Relaxed structures from a DFT study of Cl substituting for Si at the (110) twin boundary in MnP-type NiSi

They can include metastable forms and reference structures, such as a clean host or a free molecule. Learned potentials proposed many of the starting structures, and made any amorphous part.

A periodic cell (ClNi72Si71), relaxed in r2SCAN with the first 24 atoms held:
144
Lattice="5.5689 6.1081 0 -5.5689 6.1081 0 0 0 25.0817" pbc="T T T"
Ni -0.311 5.533 0.007
Ni -0.311 11.641 0.007
Si -0.963 3.313 0.412
Si -0.963 9.421 0.412
Si -1.763 7.01 0.972
Si 3.806 7.011 0.972
Ni 0.387 1.621 1.335
Ni -2.457 4.832 1.305
Ni 3.112 4.832 1.305
Ni 0.387 7.729 1.335
Si -4.619 5.471 1.932
Si 0.95 5.47 1.932
Si -1.834 2.417 23.15
Si -1.834 8.524 23.15
Ni -2.398 4.675 23.747
Ni 3.171 4.675 23.747
Ni 0.327 1.778 23.777
Ni 0.327 7.886 23.777
Si 1.022 3.957 24.109
Si 1.022 10.065 24.109
Si -3.747 6.367 24.67
Si 1.822 6.367 24.67
Ni -3.096 8.587 25.075
Ni 2.473 8.587 25.075
Si 1.887 3.084 2.235
Si 1.89 9.19 2.238
Ni -0.35 3.764 2.727
Ni -0.343 9.869 2.725
Ni -3.113 6.905 2.856
Ni 2.455 6.901 2.867
Si -0.907 1.54 3.266
Si -0.906 7.648 3.27
Si -1.854 5.171 3.624
Si 3.73 5.17 3.613
Ni -2.444 2.95 4.196
Ni -5.224 5.925 4.152
Ni 0.343 5.931 4.154
Ni -2.439 9.055 4.189
Si 0.945 3.673 4.636
Si 0.94 9.778 4.647
Si -3.728 7.357 5.072
Si 1.849 7.359 5.09
Ni -0.349 1.984 5.512
Ni 2.455 5.101 5.538
Ni -0.342 8.081 5.532
Ni -3.126 5.096 5.57
Si -0.942 5.822 6.051
Si 4.658 5.816 6.068
Si -1.859 9.492 6.449
Si -1.876 3.374 6.462
Ni 0.323 4.092 6.928
Ni -2.467 7.233 6.97
Ni 3.14 7.218 6.984
Ni 0.34 10.2 6.954
Si 0.922 1.842 7.42
Si 0.925 7.917 7.453
Si 1.874 5.49 7.786
Si -3.71 5.511 7.872
Ni -0.379 6.205 8.236
Ni 5.242 6.243 8.329
Ni 2.435 3.267 8.356
Ni 2.435 9.344 8.385
Si -0.945 3.984 8.881
Si -0.937 10.155 8.886
Si -1.893 7.621 9.252
Si 3.716 7.632 9.267
Ni 0.272 8.467 9.618
Ni 0.338 2.261 9.652
Ni -2.426 5.4 9.797
Ni 3.123 5.351 9.79
Si -4.674 6.065 10.302
Cl 0.932 6.177 10.511
Si 1.928 3.529 10.583
Si 1.85 9.81 10.622
Ni -0.317 4.204 11.237
Ni -3.158 7.484 11.245
Ni 2.522 7.594 11.245
Ni -0.309 10.434 11.266
Si -0.971 2.127 11.578
Si -1.037 8.276 11.574
Si -1.82 5.784 12.126
Si 3.796 5.871 12.185
Ni 3.086 3.668 12.533
Ni 0.343 0.58 12.586
Ni -2.475 3.619 12.576
Ni 0.251 6.708 12.68
Si 0.962 2.821 12.975
Si 0.963 8.923 12.961
Si -3.787 5.214 13.54
Si 1.778 5.234 13.584
Ni -0.377 4.511 13.894
Ni -3.124 7.408 13.893
Ni 2.456 7.409 13.894
Ni -0.383 10.616 13.891
Si -0.979 6.768 14.529
Si 4.622 6.77 14.498
Si -1.876 3.042 14.802
Si -1.896 9.165 14.79
Ni 0.353 2.37 15.298
Ni 0.339 8.48 15.296
Ni -2.462 5.327 15.438
Ni 3.123 5.338 15.448
Si 0.903 4.59 15.846
Si 0.9 10.701 15.838
Si -3.725 7.063 16.204
Si 1.841 7.069 16.202
Ni -0.349 6.31 16.734
Ni 5.221 6.312 16.731
Ni 2.442 3.18 16.759
Ni 2.439 9.289 16.756
Si -0.944 2.46 17.213
Si -0.942 8.567 17.213
Si -1.859 4.884 17.656
Si 3.713 4.886 17.657
Ni 0.339 4.158 18.099
Ni -2.448 7.147 18.14
Ni 3.12 7.145 18.141
Ni 0.341 10.265 18.095
Si -4.645 6.427 18.633
Si 0.926 6.428 18.633
Si 1.858 2.756 19.021
Si 1.86 8.865 19.019
Ni -0.338 2.037 19.512
Ni -0.338 8.145 19.512
Ni -3.129 5.027 19.562
Ni 2.442 5.026 19.562
Si -0.932 4.295 20.005
Si -0.929 10.403 20.003
Si -1.842 6.725 20.439
Si 3.727 6.725 20.44
Ni -2.44 2.872 20.925
Ni -5.226 6.001 20.892
Ni 0.343 6 20.893
Ni -2.44 8.981 20.925
Si 0.933 2.117 21.453
Si 0.934 8.226 21.453
Si -3.693 4.59 21.815
Si 1.877 4.591 21.815
Ni -0.33 3.849 22.224
Ni -0.331 9.957 22.222
Ni -3.133 6.817 22.353
Ni 2.436 6.818 22.354
Si -0.897 6.139 22.848
Si 4.673 6.138 22.849

A periodic cell (ClNi72Si71), relaxed in r2SCAN with the first 24 atoms held:
144
Lattice="5.5689 6.1081 0 -5.5689 6.1081 0 0 0 25.0817" pbc="T T T"
Ni -0.311 5.533 0.007
Ni -0.311 11.641 0.007
Si -0.963 3.313 0.412
Si -0.963 9.421 0.412
Si -1.763 7.01 0.972
Si 3.806 7.011 0.972
Ni 0.387 1.621 1.335
Ni -2.457 4.832 1.305
Ni 3.112 4.832 1.305
Ni 0.387 7.729 1.335
Si -4.619 5.471 1.932
Si 0.95 5.47 1.932
Si -1.834 2.417 23.15
Si -1.834 8.524 23.15
Ni -2.398 4.675 23.747
Ni 3.171 4.675 23.747
Ni 0.327 1.778 23.777
Ni 0.327 7.886 23.777
Si 1.022 3.957 24.109
Si 1.022 10.065 24.109
Si -3.747 6.367 24.67
Si 1.822 6.367 24.67
Ni -3.096 8.587 25.075
Ni 2.473 8.587 25.075
Si 1.886 3.086 2.234
Si 1.885 9.195 2.232
Ni -0.349 3.765 2.729
Ni -0.352 9.877 2.724
Ni -3.116 6.909 2.86
Ni 2.452 6.909 2.858
Si -0.91 1.54 3.263
Si -0.91 7.652 3.266
Si -1.848 5.179 3.622
Si 3.718 5.178 3.626
Ni -2.445 2.954 4.184
Ni -5.227 5.931 4.154
Ni 0.343 5.937 4.154
Ni -2.443 9.063 4.189
Si 0.941 3.688 4.647
Si 0.939 9.788 4.639
Si -3.722 7.363 5.081
Si 1.846 7.364 5.074
Ni -0.35 1.99 5.509
Ni -0.346 8.088 5.519
Ni -3.125 5.105 5.552
Ni 2.447 5.112 5.562
Si -0.926 5.82 6.06
Si 4.642 5.831 6.065
Si -1.863 3.396 6.444
Si -1.852 9.503 6.434
Ni 0.334 10.216 6.939
Ni 0.342 4.112 6.951
Ni -2.442 7.226 6.985
Ni 3.124 7.237 6.971
Si 0.938 1.86 7.403
Si 0.929 7.955 7.421
Si -3.731 5.536 7.849
Si 1.864 5.537 7.882
Ni 2.487 3.295 8.299
Ni -0.34 6.251 8.318
Ni 5.244 6.271 8.31
Ni 2.412 9.399 8.344
Si -1.002 4.027 8.836
Si -0.934 10.188 8.889
Si -1.84 7.664 9.245
Si 3.645 7.673 9.239
Ni 0.199 2.266 9.606
Ni 0.343 8.441 9.635
Ni -2.46 5.455 9.763
Ni 3.161 5.542 9.795
Si -4.685 6.099 10.287
Si 0.871 6.235 10.265
Cl 1.776 3.538 10.572
Si 1.845 9.837 10.619
Ni -0.387 4.46 11.136
Ni -3.083 7.473 11.247
Ni 2.417 7.568 11.232
Ni -0.343 10.459 11.228
Si -0.994 2.194 11.58
Si -0.957 8.273 11.576
Si -1.809 5.837 12.146
Si 3.746 5.841 12.149
Ni 0.331 0.574 12.533
Ni -2.471 3.619 12.547
Ni 0.335 6.663 12.554
Ni 3.125 3.567 12.657
Si 0.979 8.89 12.997
Si 0.948 2.719 13.176
Si -3.791 5.194 13.522
Si 1.767 5.177 13.51
Ni -0.387 4.472 13.879
Ni -3.064 7.352 13.869
Ni 2.473 7.368 13.876
Ni -0.349 10.605 13.911
Si -0.903 6.733 14.493
Si 4.643 6.752 14.48
Si -1.892 3.021 14.799
Si -1.861 9.135 14.811
Ni 0.359 8.454 15.31
Ni 0.34 2.34 15.372
Ni -2.436 5.32 15.416
Ni 3.124 5.309 15.404
Si 0.916 4.583 15.828
Si 0.924 10.691 15.834
Si -3.698 7.039 16.212
Si 1.87 7.042 16.199
Ni -0.334 6.295 16.726
Ni 5.233 6.293 16.723
Ni 2.449 3.167 16.762
Ni 2.44 9.277 16.762
Si -0.961 2.444 17.244
Si -0.935 8.551 17.223
Si -1.856 4.881 17.646
Si 3.713 4.88 17.639
Ni 0.344 4.143 18.086
Ni 0.343 10.259 18.089
Ni -2.44 7.135 18.153
Ni 3.12 7.132 18.157
Si -4.642 6.418 18.635
Si 0.924 6.416 18.634
Si 1.859 2.745 19.024
Si 1.857 8.858 19.022
Ni -0.336 2.029 19.521
Ni -0.337 8.138 19.515
Ni -3.123 5.018 19.561
Ni 2.446 5.015 19.555
Si -0.924 4.287 19.998
Si -0.926 10.396 19.999
Si -1.838 6.716 20.444
Si 3.728 6.714 20.445
Ni -2.439 2.866 20.924
Ni -5.224 5.994 20.893
Ni 0.346 5.994 20.893
Ni -2.438 8.976 20.926
Si 0.937 2.113 21.457
Si 0.934 8.221 21.455
Si -3.689 4.586 21.814
Si 1.881 4.588 21.813
Ni -0.328 3.845 22.222
Ni -0.328 9.954 22.222
Ni -3.131 6.813 22.355
Ni 2.438 6.814 22.356
Si -0.894 6.135 22.849
Si 4.674 6.136 22.849

A periodic cell (ClNi72Si71), relaxed in r2SCAN with the first 24 atoms held:
144
Lattice="5.5689 6.1081 0 -5.5689 6.1081 0 0 0 25.0817" pbc="T T T"
Ni -0.311 5.533 0.007
Ni -0.311 11.641 0.007
Si -0.963 3.313 0.412
Si -0.963 9.421 0.412
Si -1.763 7.01 0.972
Si 3.806 7.011 0.972
Ni 0.387 1.621 1.335
Ni -2.457 4.832 1.305
Ni 3.112 4.832 1.305
Ni 0.387 7.729 1.335
Si -4.619 5.471 1.932
Si 0.95 5.47 1.932
Si -1.834 2.417 23.15
Si -1.834 8.524 23.15
Ni -2.398 4.675 23.747
Ni 3.171 4.675 23.747
Ni 0.327 1.778 23.777
Ni 0.327 7.886 23.777
Si 1.022 3.957 24.109
Si 1.022 10.065 24.109
Si -3.747 6.367 24.67
Si 1.822 6.367 24.67
Ni -3.096 8.587 25.075
Ni 2.473 8.587 25.075
Si 1.888 3.085 2.241
Si 1.885 9.194 2.235
Ni -0.347 3.767 2.73
Ni -0.351 9.877 2.733
Ni -3.116 6.907 2.856
Ni 2.452 6.91 2.857
Si -0.911 1.542 3.267
Si -0.908 7.652 3.271
Si -1.848 5.179 3.624
Si 3.71 5.176 3.63
Ni -2.441 2.954 4.191
Ni -5.233 5.928 4.154
Ni 0.347 5.936 4.158
Ni -2.443 9.06 4.203
Si 0.946 9.782 4.639
Si 0.939 3.685 4.652
Si -3.738 7.359 5.062
Si 1.859 7.357 5.083
Ni -0.349 1.983 5.522
Ni -0.338 8.089 5.531
Ni -3.122 5.103 5.556
Ni 2.447 5.103 5.579
Si -0.923 5.813 6.059
Si 4.638 5.826 6.063
Si -1.858 3.392 6.455
Si -1.856 9.499 6.469
Ni -2.449 7.227 6.936
Ni 0.348 10.226 6.921
Ni 0.341 4.11 6.955
Ni 3.128 7.227 6.996
Si 0.927 1.847 7.431
Si 0.939 7.974 7.443
Si -3.713 5.529 7.869
Si 1.864 5.517 7.881
Ni -0.327 6.242 8.328
Ni 5.228 6.246 8.329
Ni 2.442 3.257 8.39
Ni 2.458 9.396 8.37
Si -0.93 4.023 8.894
Si -0.916 10.117 8.864
Si -1.922 7.596 9.146
Si 3.688 7.654 9.26
Ni 0.361 8.36 9.603
Ni 0.328 2.293 9.652
Ni -2.435 5.418 9.815
Ni 3.141 5.414 9.808
Si -4.678 6.109 10.285
Si 0.922 6.1 10.291
Si 1.799 3.738 10.633
Si 1.828 9.811 10.623
Ni -3.199 7.535 11.123
Ni -0.337 4.378 11.233
Ni 2.39 7.583 11.212
Ni -0.317 10.53 11.161
Si -0.993 2.175 11.553
Cl -1.052 8.37 11.607
Si -1.897 5.804 12.143
Si 3.749 5.91 12.135
Ni 0.305 0.589 12.575
Ni -2.421 3.635 12.56
Ni 3.076 3.719 12.589
Ni 0.332 6.688 12.572
Si 0.981 2.785 12.969
Si 1.074 8.986 12.994
Si 1.747 5.234 13.545
Si -3.806 5.213 13.573
Ni -0.367 4.475 13.895
Ni -3.132 7.37 13.88
Ni 2.472 7.381 13.856
Ni -0.373 10.627 13.921
Si -0.987 6.715 14.472
Si 4.627 6.751 14.497
Si -1.879 3.023 14.801
Si -1.897 9.136 14.787
Ni 0.333 8.431 15.219
Ni 0.352 2.34 15.3
Ni 3.11 5.322 15.422
Ni -2.45 5.299 15.455
Si 0.904 4.572 15.835
Si 0.905 10.663 15.849
Si -3.714 7.042 16.2
Si 1.839 7.052 16.186
Ni -0.347 6.297 16.718
Ni 5.225 6.285 16.723
Ni 2.444 3.167 16.752
Ni 2.444 9.268 16.753
Si -0.935 2.433 17.21
Si -0.932 8.551 17.18
Si 3.712 4.869 17.646
Si -1.854 4.871 17.659
Ni 0.341 4.139 18.089
Ni -2.443 7.134 18.135
Ni 3.119 7.131 18.13
Ni 0.341 10.249 18.096
Si -4.64 6.413 18.628
Si 0.924 6.413 18.62
Si 1.863 2.742 19.015
Si 1.861 8.851 19.016
Ni -0.336 2.024 19.507
Ni -0.336 8.133 19.496
Ni -3.125 5.014 19.565
Ni 2.442 5.015 19.555
Si -0.926 4.283 20.001
Si -0.928 10.393 20.001
Si -1.841 6.718 20.434
Si 3.726 6.715 20.434
Ni -2.44 2.864 20.923
Ni -5.226 5.994 20.892
Ni 0.344 5.996 20.887
Ni -2.439 8.973 20.92
Si 0.933 2.113 21.45
Si 0.929 8.22 21.447
Si -3.691 4.585 21.815
Si 1.88 4.587 21.811
Ni -0.328 3.846 22.223
Ni -0.329 9.954 22.223
Ni 2.437 6.816 22.35
Ni -3.131 6.814 22.352
Si -0.895 6.137 22.845
Si 4.672 6.137 22.848

A periodic cell (ClNi72Si71), relaxed in r2SCAN with the first 24 atoms held:
144
Lattice="5.5689 6.1081 0 -5.5689 6.1081 0 0 0 25.0817" pbc="T T T"
Ni -0.311 5.533 0.007
Ni -0.311 11.641 0.007
Si -0.963 3.313 0.412
Si -0.963 9.421 0.412
Si -1.763 7.01 0.972
Si 3.806 7.011 0.972
Ni 0.387 1.621 1.335
Ni -2.457 4.832 1.305
Ni 3.112 4.832 1.305
Ni 0.387 7.729 1.335
Si -4.619 5.471 1.932
Si 0.95 5.47 1.932
Si -1.834 2.417 23.15
Si -1.834 8.524 23.15
Ni -2.398 4.675 23.747
Ni 3.171 4.675 23.747
Ni 0.327 1.778 23.777
Ni 0.327 7.886 23.777
Si 1.022 3.957 24.109
Si 1.022 10.065 24.109
Si -3.747 6.367 24.67
Si 1.822 6.367 24.67
Ni -3.096 8.587 25.075
Ni 2.473 8.587 25.075
Si 1.886 3.087 2.236
Si 1.883 9.197 2.233
Ni -0.348 3.768 2.725
Ni -0.347 9.874 2.732
Ni -3.114 6.908 2.852
Ni 2.457 6.908 2.854
Si -0.91 1.544 3.263
Si -0.905 7.657 3.276
Si -1.843 5.186 3.63
Si 3.724 5.182 3.624
Ni -5.226 5.927 4.149
Ni 0.359 5.945 4.146
Ni -2.436 2.963 4.176
Ni -2.441 9.069 4.189
Si 0.942 3.69 4.644
Si 0.947 9.784 4.65
Si -3.748 7.371 5.042
Si 1.874 7.366 5.082
Ni -0.352 1.989 5.513
Ni -0.327 8.086 5.541
Ni -3.12 5.102 5.57
Ni 2.459 5.109 5.558
Si -0.924 5.832 6.034
Si 4.66 5.811 6.065
Si -1.85 3.401 6.442
Si -1.87 9.497 6.467
Ni 0.321 4.122 6.92
Ni -2.517 7.248 6.874
Ni 3.175 7.237 6.985
Ni 0.332 10.186 6.954
Si 0.889 1.88 7.444
Si 1.01 7.961 7.434
Si -3.764 5.509 7.862
Si 1.939 5.5 7.853
Ni -0.143 6.193 8.302
Ni 5.223 6.245 8.346
Ni 2.414 3.336 8.368
Ni 2.481 9.404 8.361
Si -0.905 4.006 8.91
Si -0.891 10.165 8.91
Cl -1.863 7.366 9.036
Si 3.688 7.651 9.281
Ni 0.34 2.262 9.692
Ni 0.349 8.399 9.699
Ni 3.154 5.397 9.841
Ni -2.528 5.331 9.874
Si 0.959 6.056 10.318
Si -4.711 6.096 10.362
Si 1.842 3.664 10.639
Si 1.81 9.766 10.632
Ni -0.336 4.344 11.23
Ni 2.419 7.533 11.242
Ni -0.364 10.403 11.235
Ni -3.289 7.56 11.453
Si -1.004 2.156 11.596
Si -1.057 8.248 11.62
Si -1.846 5.851 12.118
Si 3.738 5.834 12.165
Ni 0.299 6.669 12.548
Ni 0.26 0.549 12.625
Ni -2.489 3.623 12.55
Ni 3.086 3.635 12.586
Si 0.953 2.781 13.014
Si 0.941 8.887 12.984
Si -3.809 5.207 13.535
Si 1.744 5.207 13.533
Ni -0.405 4.488 13.887
Ni 2.434 7.383 13.883
Ni -0.393 10.584 13.903
Ni -3.136 7.385 13.962
Si -0.957 6.745 14.486
Si 4.589 6.748 14.52
Si -1.909 3.031 14.803
Si -1.889 9.135 14.824
Ni 0.324 2.351 15.314
Ni 0.336 8.46 15.309
Ni -2.468 5.315 15.432
Ni 3.093 5.312 15.432
Si 0.884 4.576 15.833
Si 0.891 10.685 15.839
Si -3.74 7.044 16.221
Si 1.837 7.051 16.203
Ni -0.357 6.297 16.726
Ni 5.209 6.294 16.737
Ni 2.425 3.171 16.767
Ni 2.426 9.281 16.765
Si -0.961 2.446 17.221
Si -0.954 8.554 17.221
Si -1.867 4.878 17.652
Si 3.699 4.874 17.654
Ni 0.33 4.145 18.093
Ni -2.458 7.134 18.146
Ni 3.108 7.133 18.147
Ni 0.33 10.254 18.099
Si -4.655 6.417 18.638
Si 0.912 6.416 18.631
Si 1.849 2.747 19.025
Si 1.849 8.855 19.024
Ni -0.346 2.03 19.516
Ni -0.346 8.138 19.514
Ni -3.135 5.018 19.564
Ni 2.433 5.017 19.56
Si -0.936 4.29 20.002
Si -0.937 10.397 20.006
Si -1.849 6.718 20.442
Si 3.718 6.717 20.442
Ni -2.446 2.868 20.925
Ni -5.232 5.996 20.895
Ni 0.337 5.996 20.892
Ni -2.446 8.976 20.927
Si 0.928 2.114 21.456
Si 0.927 8.223 21.454
Si -3.694 4.588 21.816
Si 1.875 4.59 21.815
Ni -0.332 3.848 22.224
Ni -0.333 9.956 22.226
Ni -3.136 6.816 22.356
Ni 2.432 6.818 22.356
Si -0.898 6.138 22.849
Si 4.669 6.139 22.85

A periodic cell (ClNi72Si71), relaxed in r2SCAN with the first 24 atoms held:
144
Lattice="5.5689 6.1081 0 -5.5689 6.1081 0 0 0 25.0817" pbc="T T T"
Ni -0.311 5.533 0.007
Ni -0.311 11.641 0.007
Si -0.963 3.313 0.412
Si -0.963 9.421 0.412
Si -1.763 7.01 0.972
Si 3.806 7.011 0.972
Ni 0.387 1.621 1.335
Ni -2.457 4.832 1.305
Ni 3.112 4.832 1.305
Ni 0.387 7.729 1.335
Si -4.619 5.471 1.932
Si 0.95 5.47 1.932
Si -1.834 2.417 23.15
Si -1.834 8.524 23.15
Ni -2.398 4.675 23.747
Ni 3.171 4.675 23.747
Ni 0.327 1.778 23.777
Ni 0.327 7.886 23.777
Si 1.022 3.957 24.109
Si 1.022 10.065 24.109
Si -3.747 6.367 24.67
Si 1.822 6.367 24.67
Ni -3.096 8.587 25.075
Ni 2.473 8.587 25.075
Si 1.887 3.084 2.232
Si 1.887 9.193 2.23
Ni -0.352 3.767 2.723
Ni -0.352 9.876 2.716
Ni -3.119 6.907 2.864
Ni 2.453 6.906 2.858
Si -0.907 1.54 3.266
Si -0.912 7.653 3.263
Si -1.853 5.178 3.623
Si 3.721 5.177 3.619
Ni 0.339 5.938 4.148
Ni -2.442 2.952 4.184
Ni -5.229 5.933 4.164
Ni -2.444 9.061 4.189
Si 0.941 3.676 4.627
Si 0.945 9.783 4.62
Si -3.726 7.365 5.089
Si 1.846 7.364 5.078
Ni -0.347 1.984 5.519
Ni 2.438 5.108 5.542
Ni -0.345 8.094 5.513
Ni -3.13 5.11 5.555
Si -0.946 5.833 6.051
Si 4.633 5.84 6.073
Si -1.863 3.394 6.435
Si -1.865 9.503 6.436
Ni 0.316 4.094 6.904
Ni 0.351 10.233 6.888
Ni -2.452 7.242 6.991
Ni 3.118 7.24 6.983
Si 0.914 7.982 7.439
Si 0.9 1.853 7.463
Si 1.768 5.548 7.767
Si -3.729 5.54 7.86
Ni -0.37 6.266 8.306
Ni 2.45 9.397 8.331
Ni 2.432 3.262 8.361
Ni 5.222 6.243 8.359
Si -0.937 10.161 8.8
Si -0.903 4.001 8.885
Si -1.85 7.699 9.251
Si 3.652 7.668 9.28
Ni 2.979 5.448 9.579
Ni 0.289 2.232 9.727
Ni -2.385 5.458 9.746
Ni 0.31 8.477 9.659
Si -4.59 6.061 10.286
Si 0.832 6.133 10.277
Si 1.786 3.678 10.572
Si 2.002 9.792 10.571
Ni -0.339 4.322 11.236
Ni -3.094 7.569 11.171
Ni 2.326 7.64 11.203
Ni 0.076 10.354 11.527
Si -1.06 2.137 11.649
Cl 3.748 5.391 11.641
Si -0.943 8.256 11.59
Si -1.814 5.848 12.147
Ni 0.423 0.674 12.525
Ni 0.346 6.63 12.549
Ni 3.035 3.52 12.611
Ni -2.457 3.631 12.604
Si 0.936 2.816 13.026
Si 0.967 8.855 13.087
Si -3.834 5.216 13.481
Si 1.755 5.202 13.578
Ni -0.393 4.491 13.937
Ni -3.062 7.388 13.878
Ni 2.454 7.429 13.966
Ni -0.348 10.593 14.043
Si 4.652 6.769 14.39
Si -0.905 6.757 14.49
Si -1.877 3.035 14.843
Si -1.879 9.135 14.839
Ni 0.349 2.361 15.329
Ni -2.441 5.329 15.41
Ni 3.138 5.34 15.372
Ni 0.351 8.456 15.374
Si 0.91 4.591 15.86
Si 0.957 10.705 15.862
Si 1.878 7.048 16.231
Si -3.695 7.065 16.187
Ni -0.331 6.316 16.743
Ni 5.237 6.312 16.695
Ni 2.443 3.188 16.772
Ni 2.45 9.285 16.789
Si -0.935 2.45 17.235
Si -0.949 8.566 17.252
Si -1.85 4.895 17.642
Si 3.723 4.903 17.627
Ni 0.345 4.159 18.103
Ni 0.349 10.266 18.103
Ni -2.449 7.141 18.159
Ni 3.136 7.143 18.166
Si -4.648 6.426 18.619
Si 0.937 6.428 18.643
Si 1.856 2.752 19.026
Si 1.858 8.859 19.036
Ni -0.334 2.035 19.523
Ni -0.335 8.139 19.527
Ni -3.126 5.022 19.556
Ni 2.452 5.019 19.557
Si -0.931 4.293 20.004
Si -0.927 10.399 20
Si -1.843 6.717 20.445
Si 3.731 6.719 20.449
Ni -2.437 2.872 20.931
Ni -5.223 5.998 20.889
Ni 0.346 5.996 20.896
Ni -2.437 8.978 20.925
Si 0.936 2.115 21.459
Si 0.936 8.223 21.462
Si -3.691 4.591 21.814
Si 1.881 4.588 21.814
Ni -0.328 3.847 22.224
Ni -0.329 9.955 22.223
Ni -3.132 6.816 22.357
Ni 2.438 6.814 22.359
Si 4.676 6.135 22.848
Si -0.896 6.137 22.85

A slab (ClNi72Si71), relaxed in r2SCAN with the first 24 atoms held:
144
Lattice="5.5689 6.1081 0 -5.5689 6.1081 0 0 0 37.12" pbc="T T F"
Si -1.821 2.359 17.306
Si -1.821 8.467 17.306
Ni 0.339 1.717 17.931
Ni -2.386 4.613 17.909
Ni 3.183 4.613 17.909
Ni 0.339 7.825 17.931
Si 1.032 3.9 18.268
Si 1.032 10.008 18.268
Si -3.737 6.305 18.835
Si 1.832 6.305 18.835
Ni -0.304 5.476 19.248
Ni -3.089 8.527 19.225
Ni 2.48 8.527 19.225
Ni -0.304 11.584 19.248
Si -0.96 3.261 19.644
Si -0.96 9.369 19.644
Si -1.754 6.962 20.218
Si 3.815 6.962 20.218
Ni -2.452 4.786 20.535
Ni 3.117 4.786 20.535
Ni 0.395 1.574 20.56
Ni 0.395 7.682 20.56
Si -4.607 5.432 21.175
Si 0.962 5.431 21.175
Si -1.678 5.715 6.491
Si 3.891 5.715 6.492
Ni 0.268 0.665 6.888
Ni -2.465 3.627 6.943
Ni 3.103 3.627 6.943
Ni 0.268 6.774 6.888
Si 0.973 2.783 7.089
Si 0.973 8.891 7.088
Si -3.854 5.218 7.542
Si 1.715 5.218 7.542
Ni -3.096 7.355 8.02
Ni 2.473 7.355 8.02
Ni -0.346 4.448 8.071
Ni -0.346 10.556 8.071
Si -0.966 6.739 8.692
Si 4.604 6.739 8.692
Si -1.859 2.968 8.978
Si -1.859 9.076 8.978
Ni 0.362 2.3 9.464
Ni -2.451 5.243 9.476
Ni 3.118 5.243 9.475
Ni 0.362 8.408 9.463
Si 0.936 4.535 9.973
Si 0.935 10.643 9.973
Si -3.68 6.993 10.336
Si 1.889 6.993 10.335
Ni 2.451 3.129 10.918
Ni -0.331 6.241 10.873
Ni 5.238 6.241 10.873
Ni 2.45 9.237 10.918
Si -0.926 2.394 11.379
Si -0.925 8.502 11.378
Si -1.857 4.844 11.763
Si 3.712 4.843 11.763
Ni 0.348 4.104 12.251
Ni -2.437 7.094 12.316
Ni 3.132 7.094 12.316
Ni 0.348 10.212 12.251
Si -4.626 6.369 12.77
Si 0.943 6.369 12.77
Si 1.857 2.697 13.176
Si 1.857 8.805 13.176
Ni -0.328 1.974 13.664
Ni -3.115 4.958 13.698
Ni 2.454 4.958 13.697
Ni -0.328 8.082 13.664
Si -0.923 4.232 14.151
Si -0.923 10.34 14.151
Si -1.834 6.657 14.597
Si 3.734 6.657 14.597
Ni -5.215 5.936 15.037
Ni 0.354 5.936 15.037
Ni -2.43 2.811 15.075
Ni -2.43 8.918 15.074
Si 0.942 2.056 15.608
Si 0.942 8.164 15.608
Si -3.677 4.533 15.966
Si 1.892 4.532 15.966
Ni -0.319 3.791 16.38
Ni -0.319 9.899 16.38
Ni -3.121 6.76 16.513
Ni 2.447 6.759 16.514
Si -0.886 6.076 16.999
Si 4.683 6.076 17
Si 1.896 3.035 21.467
Si 1.9 9.141 21.47
Ni -0.345 3.723 21.952
Ni -0.335 9.827 21.961
Ni -3.107 6.861 22.108
Ni 2.466 6.858 22.12
Si -0.889 1.496 22.514
Si -0.894 7.599 22.503
Si -1.84 5.131 22.865
Si 3.738 5.126 22.855
Ni -2.432 2.906 23.433
Ni -5.216 5.882 23.417
Ni 0.354 5.884 23.402
Ni -2.435 9.008 23.429
Si 0.951 3.621 23.855
Si 0.964 9.737 23.868
Si -3.715 7.315 24.337
Si 1.862 7.314 24.352
Ni -0.33 8.053 24.744
Ni -0.333 1.932 24.771
Ni -3.113 5.064 24.8
Ni 2.456 5.062 24.765
Si -0.932 5.797 25.309
Si 4.642 5.804 25.34
Si -1.875 3.328 25.696
Si -1.847 9.461 25.684
Ni 0.335 4.059 26.101
Ni 0.364 10.21 26.125
Ni -2.43 7.201 26.221
Ni 3.131 7.184 26.276
Si 0.931 1.823 26.725
Si 0.901 7.941 26.702
Si 1.792 5.484 27.003
Si -3.704 5.502 27.132
Ni 2.46 3.252 27.606
Ni -0.342 6.173 27.587
Ni 5.281 6.216 27.631
Ni 2.444 9.358 27.607
Si -0.969 3.98 28.007
Si -0.945 10.08 28.023
Si -1.814 7.608 28.492
Si 3.826 7.694 28.558
Ni 3.134 5.54 28.738
Ni 0.302 8.404 28.836
Ni 0.36 2.362 28.909
Ni -2.472 5.386 29.022
Si 1.072 6.307 29.472
Si -4.543 6.3 29.619
Si 1.815 3.972 29.78
Si 1.56 9.986 29.904
Ni -0.248 4.682 30.006
Ni 2.34 7.927 30.133
Ni -0.46 10.81 30.091
Ni -3.146 7.93 30.165
Si -1.678 3.232 30.611
Cl -2.126 9.715 31.451
